Relaxed surfaces of CoGa3 (P42/mnm)

Miller indices refer to the conventional cell with roughly a = 6.2 Å, c = 6.4 Å. A slab's termination, or an adsorbate's site, needn't be the most stable one. Unless it was free, the lattice is the bulk crystal's, which may come from another functional.

A (111) slab with S added as an adsorbate (Co12Ga36S), relaxed in RPBE with the first 23 atoms held:
49
Lattice="8.9334 0 0 4.4667 7.93 0 0 0 24.3711" pbc="T T F"
Ga 4.467 3.332 5.544
Ga 2.334 1.804 5.788
Ga 6.599 1.804 5.788
Ga 8.933 0.931 6.203
Ga 7.584 4.431 6.925
Ga 10.283 4.431 6.925
Co 8.933 6.424 7.172
Ga 4.467 0.921 7.444
Ga 6.655 7.06 7.436
Ga 11.212 7.06 7.436
Co 3.109 3.075 7.827
Co 5.825 3.075 7.827
Ga 4.467 5.156 7.91
Co 4.467 7.546 8.361
Ga 1.424 1.641 8.736
Ga 7.509 1.641 8.736
Ga 8.933 6.154 9.451
Ga 6.7 4.347 9.626
Ga 11.167 4.347 9.626
Ga 4.467 2.541 9.802
Ga 5.827 6.997 10.523
Ga 12.039 6.997 10.523
Co 8.933 1.165 10.775
Ga 8.933 3.538 11.168
Ga 2.244 1.606 11.528
Ga 6.69 1.606 11.528
Co 7.526 5.587 11.476
Co 10.341 5.587 11.476
Ga 8.933 7.655 11.795
Co 4.467 2.092 12.206
Ga 3.048 4.134 12.547
Ga 5.886 4.134 12.547
Ga 8.933 0.842 13.207
Ga 6.647 6.803 13.318
Ga 11.22 6.803 13.318
Ga 8.933 5.086 13.491
Ga 3.07 1.585 14.473
Ga 5.863 1.585 14.473
Co 4.467 3.621 14.487
Ga 4.467 5.934 15.003
Co 1.321 0.081 15.126
Co 7.612 0.081 15.126
Ga 2.293 4.04 15.53
Ga 6.641 4.04 15.53
Ga 8.933 2.367 15.751
Co 8.933 4.759 15.762
Ga 7.518 6.667 16.041
Ga 10.349 6.667 16.041
S 8.933 0.425 16.938

A (111) slab with S added as an adsorbate (Co12Ga36S), relaxed in RPBE with the first 23 atoms held:
49
Lattice="8.9334 0 0 4.4667 7.93 0 0 0 24.3711" pbc="T T F"
Ga 4.467 3.332 5.544
Ga 2.334 1.804 5.788
Ga 6.599 1.804 5.788
Ga 8.933 0.931 6.203
Ga 7.584 4.431 6.925
Ga 10.283 4.431 6.925
Co 8.933 6.424 7.172
Ga 4.467 0.921 7.444
Ga 6.655 7.06 7.436
Ga 11.212 7.06 7.436
Co 3.109 3.075 7.827
Co 5.825 3.075 7.827
Ga 4.467 5.156 7.91
Co 4.467 7.546 8.361
Ga 1.424 1.641 8.736
Ga 7.509 1.641 8.736
Ga 8.933 6.154 9.451
Ga 6.7 4.347 9.626
Ga 11.167 4.347 9.626
Ga 4.467 2.541 9.802
Ga 5.827 6.997 10.523
Ga 12.039 6.997 10.523
Co 8.933 1.165 10.775
Ga 8.933 3.535 11.161
Ga 2.25 1.59 11.53
Ga 6.683 1.59 11.529
Co 7.527 5.593 11.478
Co 10.339 5.593 11.477
Ga 8.932 7.642 11.85
Co 4.466 2.094 12.208
Ga 3.035 4.118 12.546
Ga 5.897 4.118 12.546
Ga 8.932 0.773 13.16
Ga 11.271 6.746 13.35
Ga 6.592 6.745 13.35
Ga 8.932 5.031 13.485
Ga 3.087 1.627 14.493
Ga 5.842 1.628 14.493
Co 4.464 3.666 14.482
Co 1.327 0.167 15.104
Co 7.601 0.168 15.103
Ga 4.463 5.928 15.164
Ga 8.93 2.306 15.625
Ga 2.278 4.044 15.564
Ga 6.648 4.045 15.565
Co 8.93 4.779 15.768
Ga 7.547 6.732 15.987
Ga 10.312 6.733 15.986
S 4.464 7.586 16.872
